Relaxed structures: P63/mmc Mg(10-10) on P-31c Ti3O(10-10)

3 cells of Mg(10-10) on 1 of Ti3O(10-10), with [0001] along [1-210]; the film is strained by +0.4% and −2.1% in the plane and +0.4% along its normal. The learned potential PET-MAD placed the film on the substrate, for up to three pairs of terminations. DFT then relaxed up to 6 Å on each side of the interface, with the rest of the substrate held and the rest of the film rigid, and the same atoms of each slab alone.

The interface (30 Mg, 12 O and 36 Ti atoms), relaxed in r2SCAN+rVV10:
78
Lattice="5.127 0 0 0 9.4619 0 0 0 38.4" pbc="T T F"
Ti 4.117 1.183 6.612
O 2.562 2.365 6.588
Ti 1.005 3.546 6.614
Ti 4.152 5.914 6.595
Ti 0.978 8.275 6.596
Ti 1.638 1.082 7.915
Ti 3.479 3.647 7.919
O 5.125 7.1 7.935
O 5.123 2.365 7.953
Ti 1.684 5.843 8.027
Ti 3.442 8.351 8.035
Ti 4.291 1.13 9.475
Ti 0.834 3.602 9.472
Ti 4.261 5.863 9.457
O 2.563 7.095 9.485
Ti 0.864 8.326 9.456
O 0 2.367 10.934
Ti 1.742 5.838 10.944
Ti 3.386 8.357 10.944
Ti 1.699 1.105 10.951
Ti 3.43 3.625 10.954
Ti 4.261 1.109 12.378
O 2.564 2.365 12.403
Ti 0.866 3.622 12.378
Ti 4.261 5.84 12.428
O 2.564 7.096 12.403
Ti 0.866 8.353 12.428
Ti 1.754 1.107 13.885
Ti 3.376 3.622 13.881
Ti 1.697 5.84 13.868
O 0.001 7.093 13.876
Ti 3.437 8.351 13.858
Ti 4.303 5.843 15.345
Ti 0.828 8.354 15.33
Ti 4.265 1.125 15.379
O 2.556 2.365 15.353
Ti 0.851 3.599 15.367
Ti 1.731 1.14 16.832
Ti 3.415 3.629 16.786
O 5.116 7.092 16.828
O 5.125 2.366 16.861
Ti 1.669 5.79 16.891
Ti 3.43 8.371 16.878
Ti 0.947 8.334 18.128
O 2.546 7.085 18.195
Ti 4.316 1.089 18.258
Ti 0.647 3.651 18.333
Ti 4.207 5.914 18.262
Mg 3.049 3.545 19.669
Mg 1.972 0.765 19.931
Mg 1.887 6.347 19.979
Mg 4.536 8.369 20.61
Mg 4.873 2.032 21.135
Mg 4.739 5.227 21.157
Mg 2.103 8.32 22.592
Mg 2.258 2.058 22.816
Mg 2.186 5.152 22.859
Mg 4.756 0.413 23.723
Mg 4.733 6.817 23.736
Mg 4.761 3.608 23.802
Mg 2.187 0.458 25.608
Mg 2.187 3.612 25.608
Mg 2.187 6.766 25.608
Mg 4.751 2.035 26.519
Mg 4.751 5.189 26.519
Mg 4.751 8.343 26.519
Mg 2.191 2.035 28.371
Mg 2.191 5.189 28.371
Mg 2.191 8.343 28.371
Mg 4.753 0.458 29.234
Mg 4.753 3.612 29.234
Mg 4.753 6.766 29.234
Mg 2.192 0.454 31.149
Mg 2.192 3.608 31.149
Mg 2.192 6.762 31.149
Mg 4.756 2.032 31.937
Mg 4.756 5.186 31.937
Mg 4.756 8.34 31.937

The slab of P-31c Ti3O(10-10) alone (12 O and 36 Ti atoms), relaxed in r2SCAN+rVV10:
48
Lattice="5.127 0 0 0 9.4619 0 0 0 25.6" pbc="T T F"
Ti 4.117 1.183 7
O 2.562 2.365 6.976
Ti 1.005 3.546 7.001
Ti 4.152 5.914 6.982
Ti 0.978 8.275 6.983
Ti 1.638 1.082 8.302
O 5.123 2.365 8.341
Ti 3.479 3.647 8.307
O 5.125 7.1 8.322
Ti 1.684 5.843 8.414
Ti 3.442 8.351 8.422
Ti 4.261 5.863 9.844
Ti 0.864 8.326 9.844
Ti 4.291 1.13 9.862
Ti 0.834 3.602 9.86
O 2.563 7.095 9.873
Ti 1.699 1.105 11.338
O 0 2.367 11.322
Ti 3.43 3.625 11.341
Ti 1.742 5.838 11.332
Ti 3.386 8.357 11.331
Ti 4.261 1.109 12.765
O 2.564 2.365 12.791
Ti 0.866 3.622 12.765
Ti 4.261 5.84 12.816
O 2.564 7.096 12.791
Ti 0.866 8.353 12.816
Ti 1.744 1.1 14.266
Ti 3.383 3.631 14.266
Ti 1.69 5.839 14.255
O 0 7.096 14.266
Ti 3.437 8.354 14.254
O 2.563 2.366 15.703
Ti 4.292 5.873 15.744
Ti 0.835 8.32 15.744
Ti 4.266 1.147 15.763
Ti 0.86 3.584 15.762
Ti 1.706 1.138 17.174
Ti 3.421 3.595 17.174
O 5.126 2.366 17.304
Ti 1.652 5.814 17.288
O 5.126 7.097 17.279
Ti 3.473 8.379 17.288
Ti 4.059 1.196 18.607
Ti 1.066 3.536 18.607
Ti 4.102 5.902 18.601
O 2.562 7.097 18.618
Ti 1.023 8.292 18.6

The strained slab of P63/mmc Mg(10-10) alone (30 Mg atoms), relaxed in r2SCAN+rVV10:
30
Lattice="5.127 0 0 0 9.4619 0 0 0 25.6" pbc="T T F"
Mg 2.241 0.408 6.887
Mg 2.241 3.562 6.887
Mg 2.241 6.716 6.887
Mg 4.804 1.985 7.655
Mg 4.804 5.138 7.655
Mg 4.804 8.293 7.655
Mg 2.239 1.985 9.598
Mg 2.239 5.139 9.598
Mg 2.239 8.293 9.598
Mg 4.802 0.408 10.456
Mg 4.802 3.562 10.456
Mg 4.802 6.716 10.456
Mg 2.237 0.408 12.343
Mg 2.237 3.562 12.343
Mg 2.237 6.716 12.343
Mg 4.8 1.985 13.254
Mg 4.8 5.139 13.254
Mg 4.8 8.293 13.254
Mg 2.24 1.985 15.107
Mg 2.24 5.139 15.107
Mg 2.24 8.293 15.107
Mg 4.803 0.408 15.97
Mg 4.803 3.562 15.97
Mg 4.803 6.716 15.97
Mg 2.241 0.404 17.885
Mg 2.241 3.558 17.885
Mg 2.241 6.712 17.885
Mg 4.805 1.982 18.673
Mg 4.805 5.136 18.673
Mg 4.805 8.29 18.673
